Relaxed crystal structures

YAgPd6O8 (Pm-3), relaxed in r2SCAN:
{"group": "Pm-3", "cell": {"a": 5.776}, "sites": [["Ag", "1a", 0, 0, 0], ["Y", "1b", 0.5, 0.5, 0.5], ["Pd", "6f", 0.2494, 0, 0.5], ["O", "8i", 0.2615, 0.2615, 0.2615]]}

AgBe4SbO7 (P63mc), relaxed in r2SCAN:
{"group": "P6_3mc", "cell": {"a": 5.456, "c": 8.892}, "sites": [["Ag", "2b", "1/3", "2/3", 0.6245], ["Sb", "2b", "1/3", "2/3", -0.0002], ["Be", "2a", 0, 0, 0.0605], ["Be", "6c", 0.1656, 0.8344, 0.3129], ["O", "2a", 0, 0, 0.3749], ["O", "6c", 0.4954, 0.5046, 0.371], ["O", "6c", 0.1615, 0.8385, 0.1281]]}

AgBe4VO7 (P63mc), relaxed in r2SCAN:
{"group": "P6_3mc", "cell": {"a": 5.35, "c": 8.713}, "sites": [["Ag", "2b", "1/3", "2/3", 0.6245], ["V", "2b", "1/3", "2/3", 0.0003], ["Be", "2a", 0, 0, 0.0587], ["Be", "6c", 0.1667, 0.8333, 0.3127], ["O", "2a", 0, 0, 0.3722], ["O", "6c", 0.4996, 0.5004, 0.3735], ["O", "6c", 0.1668, 0.8332, 0.1236]]}

AgUO2(BO3) (Pbcm), relaxed in r2SCAN:
{"group": "Pbcm", "cell": {"a": 5.796, "b": 10.805, "c": 6.889}, "sites": [["Ag", "4c", 0.6063, 0.25, 0], ["U", "4d", 0.1001, 0.0672, 0.25], ["B", "4d", 0.8017, 0.8533, 0.25], ["O", "4d", 0.3465, 0.9646, 0.25], ["O", "4d", 0.8468, 0.171, 0.25], ["O", "4d", 0.6831, 0.7434, 0.25], ["O", "8e", 0.8719, 0.9116, 0.0831]]}

Ba2AgReO6 (Fm-3m), relaxed in r2SCAN:
{"group": "Fm-3m", "cell": {"a": 8.441}, "sites": [["Ba", "8c", 0.25, 0.25, 0.25], ["Ag", "4b", 0.5, 0.5, 0.5], ["Re", "4a", 0, 0, 0], ["O", "24e", 0.2219, 0, 0]]}

Ag3Ga3Te2O12 (Ia-3d), relaxed in r2SCAN:
{"group": "Ia-3d", "cell": {"a": 12.549}, "sites": [["Ag", "24c", 0.125, 0, 0.25], ["Te", "16a", 0, 0, 0], ["Ga", "24d", 0.375, 0, 0.25], ["O", "96h", 0.9666, 0.0448, 0.1433]]}

AgPtO(AsO4) (C2/c), relaxed in r2SCANh:
{"group": "C2/c", "cell": {"a": 6.802, "b": 8.888, "c": 7.268, "beta": 116.44}, "sites": [["Ag", "4e", 0, 0.1629, 0.25], ["Pt", "4b", 0, 0.5, 0], ["As", "4e", 0, 0.8095, 0.25], ["O", "4e", 0, 0.4102, 0.25], ["O", "8f", 0.1907, 0.0724, 0.9225], ["O", "8f", 0.3914, 0.2038, 0.3765]]}

Ag3Mg2SbO6 (C2/m), relaxed in r2SCANh:
{"group": "C2/m", "cell": {"a": 5.346, "b": 9.256, "c": 6.474, "beta": 106.09}, "sites": [["Sb", "2a", 0, 0, 0], ["Mg", "4g", 0, 0.3333, 0], ["Ag", "2d", 0, 0.5, 0.5], ["Ag", "4h", 0, 0.163, 0.5], ["O", "4i", 0.3733, 0, 0.1647], ["O", "8j", 0.3964, 0.3407, 0.1647]]}

Ag4Mg3TeO8 (R-3m), relaxed in r2SCANh:
{"group": "R-3m", "cell": {"a": 6.164, "c": 18.594}, "sites": [["Te", "3b", 0, 0, 0.5], ["Mg", "9d", 0.5, 0, 0.5], ["Ag", "3a", 0, 0, 0], ["Ag", "9e", 0.5, 0, 0], ["O", "6c", 0, 0, 0.1123], ["O", "18h", 0.4862, 0.5138, 0.112]]}

Ag4Mg3TeO8 (R-3m), relaxed in r2SCAN:
{"group": "R-3m", "cell": {"a": 6.174, "c": 18.649}, "sites": [["Te", "3b", 0, 0, 0.5], ["Mg", "9d", 0.5, 0, 0.5], ["Ag", "3a", 0, 0, 0], ["Ag", "9e", 0.5, 0, 0], ["O", "6c", 0, 0, 0.1123], ["O", "18h", 0.4869, 0.5131, 0.1119]]}

Ag3Mg2AsO6 (C2/m), relaxed in r2SCANh:
{"group": "C2/m", "cell": {"a": 5.195, "b": 8.993, "c": 6.388, "beta": 105.99}, "sites": [["As", "2a", 0, 0, 0], ["Mg", "4g", 0, 0.3333, 0], ["Ag", "2d", 0, 0.5, 0.5], ["Ag", "4h", 0, 0.1599, 0.5], ["O", "4i", 0.3541, 0, 0.1605], ["O", "8j", 0.4044, 0.3496, 0.1603]]}

Ag3Mg2AsO6 (P63/mcm), relaxed in r2SCAN:
{"group": "P6_3/mcm", "cell": {"a": 5.204, "c": 12.332}, "sites": [["As", "2b", 0, 0, 0], ["Mg", "4d", "1/3", "2/3", 0], ["Ag", "6g", 0.3208, 0, 0.25], ["O", "12k", 0.3018, 0, 0.0801]]}

Ag3Mg2AsO6 (P3112), relaxed in r2SCAN:
{"group": "P3_112", "cell": {"a": 5.205, "c": 18.477}, "sites": [["As", "3a", 0.1126, 0.8874, "1/3"], ["Mg", "3a", 0.4459, 0.5541, "1/3"], ["Mg", "3a", 0.7792, 0.2208, "1/3"], ["Ag", "3b", 0.4437, 0.5563, "5/6"], ["Ag", "3b", 0.784, 0.216, "5/6"], ["Ag", "3b", 0.1037, 0.8963, "5/6"], ["O", "6c", 0.1127, 0.5868, 0.3869], ["O", "6c", 0.8104, 0.8868, 0.3867], ["O", "6c", 0.4146, 0.1887, 0.3868]]}

Ag3Mg2AsO6 (C2/m), relaxed in r2SCAN:
{"group": "C2/m", "cell": {"a": 5.205, "b": 9.014, "c": 6.407, "beta": 105.99}, "sites": [["As", "2a", 0, 0, 0], ["Mg", "4g", 0, 0.3333, 0], ["Ag", "2d", 0, 0.5, 0.5], ["Ag", "4h", 0, 0.1598, 0.5], ["O", "4i", 0.3553, 0, 0.1606], ["O", "8j", -0.096, 0.151, 0.1604]]}

Ag3Mg2AsO6 (Cm), relaxed in r2SCAN:
{"group": "Cm", "cell": {"a": 6.549, "b": 10.431, "c": 4.994, "beta": 89.14}, "sites": [["As", "2a", 0, 0, 0], ["Ag", "4b", 0.0153, 0.3526, -0.022], ["Ag", "2a", 0.4933, 0, 0.4658], ["Mg", "4b", 0.3613, 0.3265, 0.4911], ["O", "2a", -0.0455, 0, 0.3383], ["O", "4b", 0.0683, 0.302, 0.44], ["O", "2a", 0.2467, 0, 0.9131], ["O", "4b", 0.3819, 0.3666, 0.8828]]}
